Relaxed crystal structures

Cs2AuIF8 (Immm), relaxed in r2SCAN:
{"group": "Immm", "cell": {"a": 5.385, "b": 6.878, "c": 12.716}, "sites": [["Cs", "4i", 0, 0, 0.2188], ["Au", "2b", 0, 0.5, 0.5], ["I", "2d", 0.5, 0, 0.5], ["F", "4g", 0, 0.2043, 0], ["F", "4j", 0.5, 0, 0.339], ["F", "8l", 0, 0.306, 0.3896]]}

RbAuF4 (I4/mcm), relaxed in r2SCAN:
{"group": "I4/mcm", "cell": {"a": 6.169, "c": 11.954}, "sites": [["Rb", "4a", 0, 0, 0.25], ["Au", "4d", 0, 0.5, 0], ["F", "16l", 0.1577, 0.6577, 0.1134]]}

Rb2AgAuF8 (Fmmm), relaxed in r2SCAN:
{"group": "Fmmm", "cell": {"a": 8.703, "b": 8.502, "c": 12.083}, "sites": [["Rb", "8f", 0.25, 0.25, 0.25], ["Au", "4a", 0, 0, 0], ["Ag", "4b", 0, 0, 0.5], ["F", "16m", 0, 0.163, 0.1114], ["F", "16n", 0.3429, 0, 0.1114]]}

Cs2AgAuF8 (Fmmm), relaxed in r2SCAN:
{"group": "Fmmm", "cell": {"a": 9.078, "b": 8.789, "c": 12.731}, "sites": [["Cs", "8f", 0.25, 0.25, 0.25], ["Au", "4a", 0, 0, 0], ["Ag", "4b", 0, 0, 0.5], ["F", "16m", 0, 0.157, 0.106], ["F", "16n", 0.3498, 0, 0.106]]}

Rb2CuAuF8 (Fmmm), relaxed in r2SCAN:
{"group": "Fmmm", "cell": {"a": 8.628, "b": 8.564, "c": 11.789}, "sites": [["Rb", "8f", 0.25, 0.25, 0.25], ["Au", "4a", 0, 0, 0], ["Cu", "4b", 0, 0, 0.5], ["F", "16m", 0, 0.1613, 0.114], ["F", "16n", 0.3558, 0, 0.1048]]}

K2AgAuF8 (Fmmm), relaxed in r2SCAN:
{"group": "Fmmm", "cell": {"a": 8.44, "b": 8.278, "c": 11.508}, "sites": [["K", "8f", 0.25, 0.25, 0.25], ["Au", "4a", 0, 0, 0], ["Ag", "4b", 0, 0, 0.5], ["F", "16m", 0, 0.1681, 0.1166], ["F", "16n", 0.3375, 0, 0.1169]]}
